Relaxed structures from a DFT study of the asymmetric 10.9° tilt grain boundary about [0001], (1 -2 1 0)/(1 -3 2 0) in hcp Ru

They can include metastable forms and reference structures, such as a clean host or a free molecule. Learned potentials proposed many of the starting structures, and made any amorphous part.

A form of the boundary (Ru428), relaxed in r2SCAN:
428
Lattice="8.5247 0 -0.0037 0 14.1798 -0.0039 0.0174 4.8626 48.1857" pbc="T T T"
Ru 1.065 1.576 0.022
Ru 5.329 1.575 0.023
Ru 3.196 3.15 0.034
Ru 7.459 3.149 0.034
Ru 1.065 6.303 0.013
Ru 5.328 6.303 0.013
Ru 1.065 8.666 1.328
Ru 5.328 8.667 1.328
Ru 3.196 10.241 1.314
Ru 7.459 10.241 1.315
Ru 1.064 13.399 1.334
Ru 5.33 13.399 1.335
Ru 3.196 0.789 1.367
Ru 7.459 0.791 1.371
Ru 1.065 3.939 1.384
Ru 5.329 3.939 1.384
Ru 3.196 5.508 1.366
Ru 7.458 5.509 1.367
Ru 1.066 1.585 2.725
Ru 5.327 1.585 2.725
Ru 7.458 3.149 2.74
Ru 3.196 3.151 2.736
Ru 1.064 6.292 2.711
Ru 5.328 6.293 2.711
Ru 3.196 7.867 2.676
Ru 7.459 7.87 2.68
Ru 1.064 11.036 2.652
Ru 5.329 11.036 2.652
Ru 3.196 12.612 2.662
Ru 7.458 12.61 2.675
Ru 1.065 8.66 4.01
Ru 5.327 8.66 4.01
Ru 3.196 10.239 3.982
Ru 7.458 10.24 3.986
Ru 1.06 13.414 4.023
Ru 5.333 13.413 4.023
Ru 3.196 0.81 4.082
Ru 7.458 0.809 4.082
Ru 1.065 3.933 4.097
Ru 5.327 3.933 4.097
Ru 3.196 5.5 4.073
Ru 7.458 5.501 4.074
Ru 1.063 11.044 5.309
Ru 5.328 11.043 5.309
Ru 3.196 12.623 5.328
Ru 1.064 6.282 5.416
Ru 5.328 6.283 5.415
Ru 3.195 7.85 5.355
Ru 7.458 7.852 5.363
Ru 7.458 12.628 5.383
Ru 1.061 1.597 5.469
Ru 5.33 1.597 5.47
Ru 3.196 3.157 5.468
Ru 7.458 3.155 5.468
Ru 3.196 10.236 6.625
Ru 7.458 10.237 6.626
Ru 1.067 8.65 6.678
Ru 5.324 8.65 6.679
Ru 1.055 13.423 6.696
Ru 5.336 13.423 6.696
Ru 3.196 0.833 6.845
Ru 1.059 3.94 6.831
Ru 5.332 3.941 6.83
Ru 3.195 5.491 6.787
Ru 7.458 5.495 6.788
Ru 7.458 0.836 6.868
Ru 1.044 11.055 7.927
Ru 5.348 11.055 7.927
Ru 3.196 12.594 7.908
Ru 3.195 7.839 8.034
Ru 7.459 12.612 8.045
Ru 1.061 6.266 8.136
Ru 5.33 6.266 8.136
Ru 7.457 7.856 8.05
Ru 1.066 1.644 8.227
Ru 5.324 1.644 8.226
Ru 3.195 3.185 8.227
Ru 7.458 3.152 8.268
Ru 3.195 10.227 9.206
Ru 7.458 10.205 9.223
Ru 1.069 8.663 9.321
Ru 5.321 8.663 9.321
Ru 1.117 13.488 9.321
Ru 5.277 13.487 9.322
Ru 3.195 5.508 9.553
Ru 7.457 5.509 9.553
Ru 7.458 15.022 9.607
Ru 3.197 15.078 9.627
Ru 1.069 3.909 9.693
Ru 5.321 3.909 9.692
Ru 5.307 11.049 10.466
Ru 1.083 11.051 10.466
Ru 3.196 12.618 10.478
Ru 3.195 7.933 10.707
Ru 7.457 7.966 10.71
Ru 1.061 6.383 10.842
Ru 5.329 6.384 10.842
Ru 3.195 3.154 11.14
Ru 7.456 3.195 11.138
Ru 1.021 1.598 11.282
Ru 5.367 1.595 11.285
Ru 0.09 13.18 11.532
Ru 6.304 13.177 11.531
Ru 3.194 10.321 11.807
Ru 7.457 10.458 11.794
Ru 1.053 8.839 11.957
Ru 5.337 8.839 11.956
Ru 3.195 5.736 12.271
Ru 7.457 5.736 12.273
Ru 1.07 4.143 12.432
Ru 5.32 4.144 12.433
Ru 3.192 12.851 12.67
Ru 1.087 11.314 12.981
Ru 5.301 11.315 12.979
Ru 7.457 15.35 13.085
Ru 3.195 15.408 13.059
Ru 3.194 8.234 13.368
Ru 7.457 8.269 13.355
Ru 1.058 6.7 13.551
Ru 5.332 6.7 13.551
Ru 1.107 13.907 13.656
Ru 5.282 13.906 13.654
Ru 3.194 3.714 14.02
Ru 7.456 3.671 13.982
Ru 1.066 2.211 14.312
Ru 5.324 2.211 14.311
Ru 3.195 10.782 14.384
Ru 7.457 10.77 14.365
Ru 1.068 9.241 14.583
Ru 5.321 9.241 14.582
Ru 3.194 6.198 15.032
Ru 7.457 6.204 15.024
Ru 7.457 13.324 15.089
Ru 3.194 13.333 15.207
Ru 1.057 4.689 15.274
Ru 5.332 4.688 15.273
Ru 1.043 11.829 15.486
Ru 5.347 11.829 15.485
Ru 3.195 1.692 15.83
Ru 7.456 1.691 15.802
Ru 3.194 8.727 16.023
Ru 7.457 8.742 16.001
Ru 1.061 7.201 16.253
Ru 5.328 7.201 16.253
Ru 1.056 14.359 16.262
Ru 5.333 14.358 16.261
Ru 3.195 4.188 16.768
Ru 7.457 4.189 16.767
Ru 3.195 11.302 16.93
Ru 7.457 11.3 16.93
Ru 1.06 2.678 17.056
Ru 5.33 2.677 17.058
Ru 1.066 9.763 17.199
Ru 5.324 9.762 17.199
Ru 3.194 6.701 17.723
Ru 7.457 6.702 17.721
Ru 7.456 13.849 17.713
Ru 3.194 13.851 17.761
Ru 1.063 5.183 17.987
Ru 5.326 5.183 17.987
Ru 1.063 12.324 18.081
Ru 5.327 12.324 18.081
Ru 3.194 2.187 18.57
Ru 7.457 2.185 18.573
Ru 3.194 9.248 18.66
Ru 7.457 9.25 18.652
Ru 1.063 7.719 18.918
Ru 5.327 7.72 18.918
Ru 1.06 14.85 18.917
Ru 5.33 14.85 18.916
Ru 3.194 4.696 19.478
Ru 7.457 4.695 19.474
Ru 3.195 11.805 19.546
Ru 7.457 11.805 19.541
Ru 1.064 3.182 19.774
Ru 5.326 3.182 19.773
Ru 1.065 10.273 19.831
Ru 5.325 10.273 19.83
Ru 3.194 7.224 20.392
Ru 7.456 7.226 20.39
Ru 3.194 14.341 20.405
Ru 7.457 14.337 20.395
Ru 1.063 5.703 20.674
Ru 5.327 5.703 20.673
Ru 1.063 12.818 20.713
Ru 5.328 12.818 20.713
Ru 3.195 2.681 21.262
Ru 7.457 2.682 21.258
Ru 3.194 9.767 21.3
Ru 7.457 9.769 21.295
Ru 1.063 8.24 21.581
Ru 5.327 8.24 21.581
Ru 1.063 15.344 21.577
Ru 5.327 15.344 21.577
Ru 3.195 5.204 22.154
Ru 7.456 5.203 22.155
Ru 3.195 12.31 22.185
Ru 7.457 12.309 22.185
Ru 1.063 3.684 22.455
Ru 5.327 3.684 22.456
Ru 1.064 10.782 22.479
Ru 5.326 10.783 22.479
Ru 3.194 7.737 23.054
Ru 7.457 7.737 23.054
Ru 3.195 14.84 23.064
Ru 7.457 14.84 23.063
Ru 1.064 6.213 23.343
Ru 5.327 6.213 23.343
Ru 1.064 13.318 23.368
Ru 5.327 13.318 23.369
Ru 3.194 3.183 23.939
Ru 7.457 3.183 23.937
Ru 3.194 10.278 23.95
Ru 7.457 10.278 23.949
Ru 1.064 8.751 24.238
Ru 5.327 8.751 24.237
Ru 1.064 15.847 24.25
Ru 5.327 15.846 24.248
Ru 3.194 5.711 24.818
Ru 7.457 5.711 24.819
Ru 3.194 12.816 24.844
Ru 7.457 12.817 24.844
Ru 1.064 4.189 25.124
Ru 5.327 4.189 25.123
Ru 1.064 11.292 25.133
Ru 5.327 11.292 25.133
Ru 3.195 8.246 25.708
Ru 7.457 8.247 25.708
Ru 3.195 15.345 25.731
Ru 7.458 15.345 25.732
Ru 1.064 6.72 26.002
Ru 5.326 6.72 26.002
Ru 1.065 13.826 26.032
Ru 5.326 13.825 26.033
Ru 3.194 3.685 26.61
Ru 7.459 3.685 26.61
Ru 3.194 10.79 26.606
Ru 7.458 10.79 26.606
Ru 1.064 9.26 26.892
Ru 5.327 9.262 26.887
Ru 1.065 16.348 26.929
Ru 5.326 16.348 26.925
Ru 3.194 6.211 27.474
Ru 7.459 6.211 27.474
Ru 3.194 13.326 27.514
Ru 7.458 13.326 27.513
Ru 1.065 4.692 27.792
Ru 5.327 4.688 27.782
Ru 1.065 11.803 27.797
Ru 5.327 11.805 27.795
Ru 3.196 8.756 28.357
Ru 7.456 8.756 28.356
Ru 3.195 15.847 28.414
Ru 7.457 15.847 28.413
Ru 1.065 7.224 28.646
Ru 5.327 7.224 28.641
Ru 1.065 14.334 28.713
Ru 5.327 14.333 28.709
Ru 3.191 4.179 29.271
Ru 7.461 4.179 29.27
Ru 3.194 11.309 29.269
Ru 7.458 11.31 29.269
Ru 1.064 9.78 29.535
Ru 5.327 9.781 29.527
Ru 1.064 16.844 29.614
Ru 5.327 16.842 29.617
Ru 3.194 6.705 30.106
Ru 7.458 6.705 30.106
Ru 3.195 13.846 30.2
Ru 7.458 13.846 30.2
Ru 5.327 5.178 30.426
Ru 1.065 5.18 30.474
Ru 1.065 12.327 30.466
Ru 5.327 12.328 30.464
Ru 3.197 9.267 30.988
Ru 7.455 9.266 30.988
Ru 3.192 16.352 31.129
Ru 7.461 16.352 31.131
Ru 1.064 7.729 31.257
Ru 5.326 7.728 31.257
Ru 1.065 14.84 31.42
Ru 5.327 14.841 31.419
Ru 3.188 4.671 31.926
Ru 7.465 4.671 31.925
Ru 3.193 11.828 31.934
Ru 7.46 11.828 31.934
Ru 1.065 10.288 32.186
Ru 5.327 10.302 32.164
Ru 1.065 17.338 32.385
Ru 5.326 17.337 32.357
Ru 3.174 7.2 32.702
Ru 7.478 7.201 32.701
Ru 3.189 14.341 32.914
Ru 7.464 14.34 32.913
Ru 5.327 5.696 32.98
Ru 1.064 5.706 33.098
Ru 1.064 12.825 33.163
Ru 5.327 12.831 33.155
Ru 3.2 9.788 33.605
Ru 7.453 9.788 33.604
Ru 5.327 8.247 33.803
Ru 1.065 8.259 33.822
Ru 3.197 16.818 33.876
Ru 7.456 16.818 33.875
Ru 5.327 15.315 34.167
Ru 1.065 15.358 34.205
Ru 3.24 5.123 34.533
Ru 7.414 5.123 34.531
Ru 3.189 12.329 34.636
Ru 7.463 12.329 34.636
Ru 1.064 10.76 34.832
Ru 5.327 10.795 34.819
Ru 5.326 3.621 35.128
Ru 1.064 3.679 35.102
Ru 3.22 7.714 35.208
Ru 7.434 7.715 35.206
Ru 5.329 6.178 35.517
Ru 3.201 14.885 35.754
Ru 7.451 14.886 35.755
Ru 1.064 13.293 35.914
Ru 5.327 13.293 35.916
Ru 3.184 10.19 36.231
Ru 7.468 10.19 36.23
Ru 1.065 8.571 36.393
Ru 5.327 8.708 36.38
Ru 8.431 5.849 36.655
Ru 2.217 5.852 36.656
Ru 3.154 17.434 36.902
Ru 7.5 17.431 36.905
Ru 1.065 15.834 37.049
Ru 5.326 15.875 37.047
Ru 3.192 12.646 37.345
Ru 7.46 12.646 37.345
Ru 1.064 11.063 37.477
Ru 5.326 11.096 37.48
Ru 5.325 6.411 37.709
Ru 3.214 7.98 37.721
Ru 7.439 7.978 37.721
Ru 3.2 15.12 38.495
Ru 7.453 15.12 38.494
Ru 1.063 4.008 38.58
Ru 5.324 3.951 38.56
Ru 1.064 13.52 38.634
Ru 5.326 13.522 38.634
Ru 3.244 5.542 38.865
Ru 7.404 5.541 38.866
Ru 3.2 10.366 38.866
Ru 7.452 10.366 38.866
Ru 1.063 8.824 38.964
Ru 5.326 8.802 38.981
Ru 1.064 15.878 39.919
Ru 5.326 15.844 39.96
Ru 3.197 17.385 39.961
Ru 7.455 17.385 39.96
Ru 1.062 6.417 40.142
Ru 1.064 11.173 40.137
Ru 3.191 12.763 40.051
Ru 7.461 12.763 40.051
Ru 5.326 11.19 40.153
Ru 5.326 6.435 40.279
Ru 3.174 7.975 40.26
Ru 7.478 7.974 40.26
Ru 1.064 18.193 41.319
Ru 5.325 18.197 41.342
Ru 1.063 13.534 41.399
Ru 5.326 13.538 41.4
Ru 3.189 15.088 41.357
Ru 7.463 15.089 41.356
Ru 3.185 5.606 41.491
Ru 7.466 5.606 41.491
Ru 3.197 10.379 41.508
Ru 7.454 10.379 41.509
Ru 1.063 8.792 41.561
Ru 5.325 8.793 41.562
Ru 1.063 15.874 42.719
Ru 5.326 15.872 42.719
Ru 3.191 17.432 42.717
Ru 7.46 17.432 42.718
Ru 1.064 6.401 42.804
Ru 1.064 11.177 42.824
Ru 5.326 11.179 42.832
Ru 3.193 12.746 42.772
Ru 7.457 12.747 42.771
Ru 5.326 6.407 42.859
Ru 3.193 7.986 42.878
Ru 7.458 7.986 42.878
Ru 1.063 13.529 44.113
Ru 5.326 13.53 44.114
Ru 3.194 15.096 44.09
Ru 7.457 15.096 44.09
Ru 1.063 18.22 44.105
Ru 5.325 18.219 44.105
Ru 3.188 5.616 44.164
Ru 7.461 5.616 44.164
Ru 1.063 8.789 44.201
Ru 5.326 8.79 44.205
Ru 3.194 10.369 44.177
Ru 7.456 10.369 44.177
Ru 1.063 15.88 45.447
Ru 1.063 6.419 45.512
Ru 5.325 6.417 45.525
Ru 3.192 7.993 45.535
Ru 7.457 7.993 45.535
Ru 1.063 11.159 45.507
Ru 5.325 11.162 45.511
Ru 3.193 12.736 45.476
Ru 7.457 12.737 45.476
Ru 5.325 15.878 45.451
Ru 3.194 17.444 45.462
Ru 7.455 17.444 45.462
Ru 1.063 13.52 46.82
Ru 5.325 13.521 46.821
Ru 3.193 15.09 46.803
Ru 7.456 15.09 46.803
Ru 1.062 18.238 46.816
Ru 5.325 18.24 46.82
Ru 3.191 5.63 46.852
Ru 7.457 5.63 46.853
Ru 1.062 8.788 46.872
Ru 5.325 8.788 46.873
Ru 3.193 10.363 46.859
Ru 7.456 10.363 46.859
Ru 3.193 12.727 48.174
Ru 7.456 12.726 48.174
Ru 1.062 15.88 48.153
Ru 5.325 15.88 48.153
Ru 3.193 17.454 48.164
Ru 7.456 17.453 48.165

A form of the boundary (Ru430), relaxed in r2SCAN:
430
Lattice="8.5247 0 -0.0037 0 14.1798 -0.0029 0.0183 4.6759 48.4555" pbc="T T T"
Ru 3.197 5.121 0.648
Ru 7.46 5.121 0.647
Ru 3.197 0.393 0.673
Ru 7.46 0.393 0.673
Ru 1.065 1.966 0.655
Ru 5.328 1.965 0.654
Ru 1.065 6.696 0.671
Ru 5.328 6.697 0.671
Ru 3.197 9.85 0.702
Ru 7.46 9.85 0.702
Ru 1.065 11.422 0.698
Ru 5.328 11.422 0.698
Ru 3.197 2.757 1.995
Ru 7.459 2.757 1.995
Ru 1.066 4.332 1.991
Ru 5.327 4.332 1.99
Ru 3.196 7.492 2.024
Ru 7.46 7.492 2.024
Ru 5.328 9.062 2.049
Ru 3.197 12.209 2.05
Ru 7.46 12.208 2.05
Ru 1.065 13.78 2.029
Ru 5.328 13.778 2.028
Ru 1.065 9.063 2.051
Ru 1.065 1.96 3.343
Ru 5.328 1.96 3.34
Ru 3.197 5.128 3.33
Ru 7.459 5.128 3.33
Ru 3.197 0.384 3.371
Ru 7.46 0.383 3.371
Ru 1.065 6.704 3.367
Ru 5.327 6.703 3.357
Ru 3.198 9.856 3.404
Ru 7.459 9.856 3.404
Ru 1.066 11.42 3.409
Ru 5.328 11.421 3.407
Ru 3.198 2.752 4.674
Ru 7.458 2.753 4.674
Ru 1.065 4.332 4.655
Ru 5.326 4.332 4.655
Ru 3.196 7.505 4.727
Ru 7.461 7.506 4.726
Ru 1.066 13.768 4.733
Ru 5.328 13.769 4.732
Ru 1.065 9.077 4.76
Ru 5.328 9.078 4.764
Ru 3.198 12.202 4.764
Ru 7.459 12.202 4.764
Ru 1.066 1.944 6.023
Ru 5.327 1.939 6.019
Ru 3.191 5.141 5.985
Ru 7.465 5.139 5.981
Ru 1.064 6.732 6.09
Ru 5.328 6.73 6.07
Ru 3.196 9.859 6.142
Ru 7.461 9.859 6.141
Ru 1.066 11.422 6.134
Ru 5.328 11.421 6.139
Ru 3.196 14.551 6.071
Ru 7.46 14.551 6.07
Ru 3.195 2.753 7.332
Ru 7.458 2.752 7.332
Ru 1.065 4.322 7.284
Ru 5.327 4.333 7.281
Ru 3.195 7.518 7.425
Ru 7.461 7.524 7.429
Ru 1.065 13.764 7.442
Ru 5.329 13.764 7.435
Ru 1.065 9.096 7.535
Ru 5.327 9.094 7.524
Ru 3.194 12.209 7.502
Ru 7.462 12.206 7.504
Ru 3.168 5.125 8.588
Ru 7.484 5.126 8.58
Ru 5.329 1.944 8.691
Ru 1.066 1.954 8.697
Ru 5.327 6.656 8.688
Ru 1.069 6.718 8.776
Ru 3.196 14.544 8.78
Ru 7.461 14.546 8.779
Ru 3.201 9.91 8.886
Ru 7.457 9.906 8.884
Ru 1.067 11.422 8.927
Ru 5.33 11.449 8.91
Ru 5.33 4.279 9.839
Ru 1.056 4.311 9.885
Ru 3.196 2.768 9.969
Ru 7.461 2.763 9.969
Ru 3.36 7.617 10.085
Ru 7.286 7.594 10.094
Ru 1.069 9.069 10.246
Ru 1.067 13.787 10.19
Ru 5.329 13.787 10.187
Ru 5.335 9.183 10.297
Ru 3.197 12.193 10.326
Ru 7.463 12.193 10.327
Ru 3.266 5.211 11.105
Ru 7.402 5.227 11.091
Ru 5.327 2.046 11.339
Ru 1.064 2.069 11.343
Ru 3.196 14.668 11.473
Ru 7.462 14.668 11.473
Ru 1.069 11.478 11.768
Ru 5.334 11.451 11.774
Ru 3.153 9.833 11.921
Ru 7.522 9.84 11.918
Ru 5.107 7.061 12.18
Ru 2.196 7.273 12.159
Ru 8.448 7.268 12.161
Ru 5.339 4.457 12.423
Ru 1.066 4.597 12.413
Ru 7.462 2.949 12.576
Ru 3.191 2.951 12.576
Ru 1.066 14.012 12.897
Ru 5.328 14.017 12.896
Ru 3.198 12.429 13.054
Ru 7.462 12.429 13.055
Ru 3.27 5.46 13.575
Ru 7.391 5.481 13.583
Ru 1.069 9.397 13.714
Ru 5.337 9.481 13.656
Ru 5.327 2.345 13.974
Ru 1.064 2.371 13.963
Ru 3.346 7.992 14.153
Ru 7.306 7.969 14.156
Ru 3.193 14.982 14.16
Ru 7.463 14.984 14.161
Ru 1.067 11.935 14.577
Ru 5.33 11.959 14.587
Ru 1.057 4.871 14.949
Ru 3.201 10.465 14.906
Ru 7.457 10.464 14.909
Ru 5.328 4.851 15.001
Ru 3.195 3.342 15.175
Ru 7.46 3.34 15.175
Ru 1.067 7.413 15.622
Ru 1.065 14.47 15.622
Ru 5.328 14.469 15.632
Ru 5.327 7.378 15.713
Ru 3.195 12.948 15.855
Ru 7.461 12.945 15.853
Ru 3.168 5.903 16.076
Ru 7.483 5.906 16.083
Ru 1.064 9.947 16.392
Ru 5.327 9.947 16.407
Ru 1.065 2.833 16.594
Ru 5.329 2.825 16.604
Ru 3.195 8.438 16.8
Ru 7.461 8.442 16.798
Ru 3.195 15.473 16.849
Ru 7.46 15.473 16.849
Ru 5.328 12.45 17.351
Ru 1.066 12.451 17.353
Ru 1.064 5.384 17.523
Ru 5.326 5.389 17.524
Ru 3.196 10.935 17.638
Ru 7.461 10.936 17.639
Ru 3.195 3.854 17.788
Ru 7.459 3.855 17.789
Ru 1.065 7.934 18.267
Ru 5.327 7.935 18.283
Ru 1.064 14.967 18.311
Ru 5.327 14.963 18.314
Ru 3.196 13.447 18.569
Ru 7.46 13.447 18.57
Ru 3.192 6.41 18.658
Ru 7.463 6.409 18.661
Ru 5.327 10.444 19.147
Ru 1.065 3.337 19.24
Ru 5.327 3.333 19.245
Ru 1.064 10.444 19.151
Ru 3.196 8.928 19.475
Ru 7.461 8.928 19.476
Ru 3.196 15.984 19.505
Ru 7.459 15.984 19.506
Ru 1.065 5.893 20.125
Ru 5.326 5.893 20.127
Ru 1.065 12.956 20.053
Ru 5.326 12.956 20.055
Ru 3.197 4.362 20.416
Ru 7.457 4.362 20.416
Ru 3.197 11.441 20.351
Ru 7.458 11.441 20.351
Ru 1.065 8.421 20.967
Ru 5.326 8.422 20.974
Ru 1.064 15.49 20.975
Ru 5.327 15.49 20.977
Ru 3.196 6.902 21.292
Ru 7.458 6.902 21.292
Ru 3.196 13.966 21.253
Ru 7.459 13.965 21.253
Ru 1.064 10.942 21.833
Ru 5.327 10.942 21.836
Ru 1.065 3.855 21.882
Ru 5.327 3.854 21.884
Ru 3.196 2.326 22.164
Ru 7.459 2.326 22.164
Ru 3.195 9.426 22.151
Ru 7.459 9.425 22.151
Ru 1.064 13.467 22.732
Ru 5.327 13.466 22.733
Ru 1.064 6.395 22.765
Ru 5.327 6.395 22.766
Ru 3.195 11.946 23.025
Ru 7.459 11.946 23.026
Ru 3.197 4.87 23.063
Ru 7.458 4.871 23.063
Ru 1.064 8.919 23.636
Ru 5.326 8.92 23.636
Ru 1.064 16.006 23.635
Ru 5.326 16.005 23.636
Ru 3.196 14.48 23.92
Ru 7.459 14.479 23.921
Ru 3.196 7.4 23.951
Ru 7.458 7.401 23.951
Ru 1.063 4.366 24.535
Ru 5.326 4.366 24.537
Ru 1.064 11.445 24.505
Ru 5.326 11.446 24.505
Ru 3.196 2.841 24.821
Ru 7.458 2.84 24.821
Ru 3.196 9.926 24.82
Ru 7.458 9.927 24.82
Ru 1.063 6.9 25.431
Ru 5.327 6.899 25.432
Ru 1.064 13.975 25.393
Ru 5.325 13.975 25.394
Ru 3.195 5.379 25.724
Ru 7.458 5.379 25.724
Ru 3.196 12.451 25.691
Ru 7.458 12.451 25.691
Ru 1.063 9.42 26.305
Ru 5.327 9.419 26.305
Ru 1.063 16.52 26.292
Ru 5.326 16.52 26.293
Ru 3.195 7.904 26.621
Ru 7.458 7.904 26.624
Ru 3.195 14.992 26.572
Ru 7.457 14.991 26.574
Ru 1.063 4.88 27.204
Ru 5.326 4.88 27.203
Ru 1.064 11.943 27.165
Ru 5.326 11.943 27.165
Ru 3.195 3.356 27.48
Ru 7.458 3.355 27.482
Ru 3.196 10.423 27.482
Ru 7.457 10.425 27.489
Ru 1.065 14.484 28.04
Ru 5.325 14.484 28.04
Ru 1.064 7.405 28.106
Ru 5.325 7.405 28.105
Ru 3.196 12.953 28.33
Ru 7.457 12.953 28.332
Ru 3.196 5.89 28.402
Ru 7.457 5.889 28.403
Ru 1.063 2.861 28.95
Ru 5.326 2.861 28.951
Ru 1.062 9.917 28.981
Ru 5.326 9.917 28.982
Ru 3.195 15.513 29.212
Ru 7.457 15.509 29.216
Ru 3.195 8.402 29.309
Ru 7.458 8.402 29.305
Ru 1.059 12.437 29.795
Ru 5.33 12.436 29.798
Ru 1.062 5.399 29.887
Ru 5.326 5.399 29.888
Ru 3.195 3.882 30.143
Ru 7.458 3.879 30.146
Ru 3.195 10.911 30.174
Ru 7.457 10.912 30.19
Ru 1.063 14.991 30.667
Ru 5.327 14.991 30.669
Ru 1.061 7.91 30.818
Ru 5.327 7.91 30.818
Ru 3.196 13.457 30.932
Ru 7.458 13.462 30.934
Ru 3.194 6.396 31.105
Ru 7.456 6.394 31.103
Ru 1.062 3.372 31.607
Ru 5.327 3.373 31.607
Ru 1.061 10.404 31.658
Ru 5.328 10.408 31.657
Ru 3.193 16.021 31.852
Ru 7.457 16.013 31.862
Ru 3.195 8.899 32.05
Ru 7.458 8.898 32.064
Ru 1.039 12.94 32.374
Ru 5.354 12.943 32.381
Ru 1.061 5.9 32.603
Ru 5.327 5.898 32.601
Ru 3.195 11.468 32.743
Ru 3.194 4.377 32.825
Ru 7.457 4.375 32.834
Ru 7.455 11.433 32.834
Ru 1.062 15.506 33.282
Ru 5.327 15.503 33.282
Ru 1.065 8.381 33.547
Ru 3.194 13.995 33.456
Ru 7.465 13.975 33.507
Ru 5.321 8.38 33.55
Ru 3.192 6.886 33.87
Ru 7.455 6.911 33.88
Ru 1.059 3.862 34.296
Ru 5.329 3.864 34.296
Ru 1.216 10.877 34.301
Ru 5.176 10.853 34.303
Ru 3.195 16.501 34.483
Ru 7.458 16.475 34.493
Ru 7.453 9.449 34.742
Ru 3.185 9.365 34.801
Ru 1.131 13.365 34.874
Ru 5.253 13.386 34.881
Ru 1.06 6.416 35.402
Ru 5.324 6.416 35.402
Ru 3.194 4.829 35.56
Ru 7.456 4.833 35.559
Ru 1.06 15.897 35.881
Ru 5.331 15.895 35.881
Ru 7.456 14.249 36.043
Ru 3.183 14.389 36.034
Ru 0.074 11.578 36.295
Ru 6.326 11.573 36.297
Ru 3.415 11.785 36.276
Ru 1 9.005 36.538
Ru 5.369 9.013 36.535
Ru 3.188 7.395 36.683
Ru 7.453 7.367 36.688
Ru 1.06 4.178 36.984
Ru 5.326 4.178 36.984
Ru 3.195 16.8 37.118
Ru 7.458 16.777 37.113
Ru 1.12 13.619 37.365
Ru 5.256 13.635 37.352
Ru 1.059 6.652 38.13
Ru 5.325 6.652 38.131
Ru 3.187 9.663 38.159
Ru 7.453 9.777 38.21
Ru 3.193 5.059 38.27
Ru 7.455 5.058 38.267
Ru 5.162 11.229 38.372
Ru 1.236 11.251 38.362
Ru 1.061 16.083 38.488
Ru 5.327 16.078 38.487
Ru 7.466 14.535 38.571
Ru 3.192 14.567 38.617
Ru 3.192 7.397 39.546
Ru 7.455 7.423 39.53
Ru 1.065 8.94 39.572
Ru 5.321 8.936 39.57
Ru 1.061 4.3 39.677
Ru 5.326 4.301 39.677
Ru 7.453 12.127 39.68
Ru 3.195 12.19 39.769
Ru 3.193 16.902 39.766
Ru 7.456 16.892 39.76
Ru 1.038 13.72 39.877
Ru 5.355 13.721 39.869
Ru 3.195 9.752 40.933
Ru 7.457 9.75 40.921
Ru 3.193 5.082 41.021
Ru 7.457 5.082 41.015
Ru 1.06 6.64 40.953
Ru 5.328 6.637 40.955
Ru 1.061 11.322 41.028
Ru 5.327 11.327 41.032
Ru 1.064 16.093 41.125
Ru 5.327 16.093 41.124
Ru 3.195 14.513 41.176
Ru 7.457 14.523 41.173
Ru 3.194 7.425 42.318
Ru 7.456 7.424 42.322
Ru 1.061 8.987 42.315
Ru 5.326 8.987 42.315
Ru 1.062 4.295 42.387
Ru 5.326 4.295 42.385
Ru 3.194 12.116 42.387
Ru 7.458 12.114 42.367
Ru 3.195 16.907 42.438
Ru 7.456 16.902 42.434
Ru 1.057 13.707 42.476
Ru 5.331 13.705 42.472
Ru 3.194 5.077 43.724
Ru 7.456 5.078 43.723
Ru 1.063 6.643 43.693
Ru 5.324 6.644 43.693
Ru 3.194 9.767 43.692
Ru 7.457 9.768 43.697
Ru 1.061 11.34 43.73
Ru 5.326 11.34 43.73
Ru 3.196 14.514 43.802
Ru 7.457 14.514 43.802
Ru 1.064 16.093 43.782
Ru 5.324 16.094 43.782
Ru 3.194 7.425 45.05
Ru 7.456 7.426 45.048
Ru 1.063 8.99 45.052
Ru 5.324 8.99 45.053
Ru 3.195 12.142 45.099
Ru 7.457 12.142 45.09
Ru 1.063 13.718 45.126
Ru 5.325 13.718 45.127
Ru 3.194 16.886 45.116
Ru 7.457 16.886 45.114
Ru 1.062 18.462 45.085
Ru 5.325 18.461 45.085
Ru 3.194 5.067 46.428
Ru 7.457 5.066 46.428
Ru 1.062 6.637 46.407
Ru 5.325 6.637 46.407
Ru 3.194 9.784 46.407
Ru 7.457 9.783 46.405
Ru 1.062 11.354 46.432
Ru 5.326 11.354 46.432
Ru 3.195 14.514 46.466
Ru 7.456 14.514 46.466
Ru 1.063 16.088 46.462
Ru 5.325 16.088 46.462
Ru 3.194 7.423 47.758
Ru 7.457 7.424 47.758
Ru 1.062 8.995 47.754
Ru 5.325 8.996 47.754
Ru 3.194 12.149 47.786
Ru 7.457 12.15 47.785
Ru 1.062 13.725 47.809
Ru 5.326 13.724 47.808
Ru 3.194 16.88 47.802
Ru 7.457 16.88 47.801
Ru 1.063 18.452 47.784
Ru 5.325 18.452 47.783
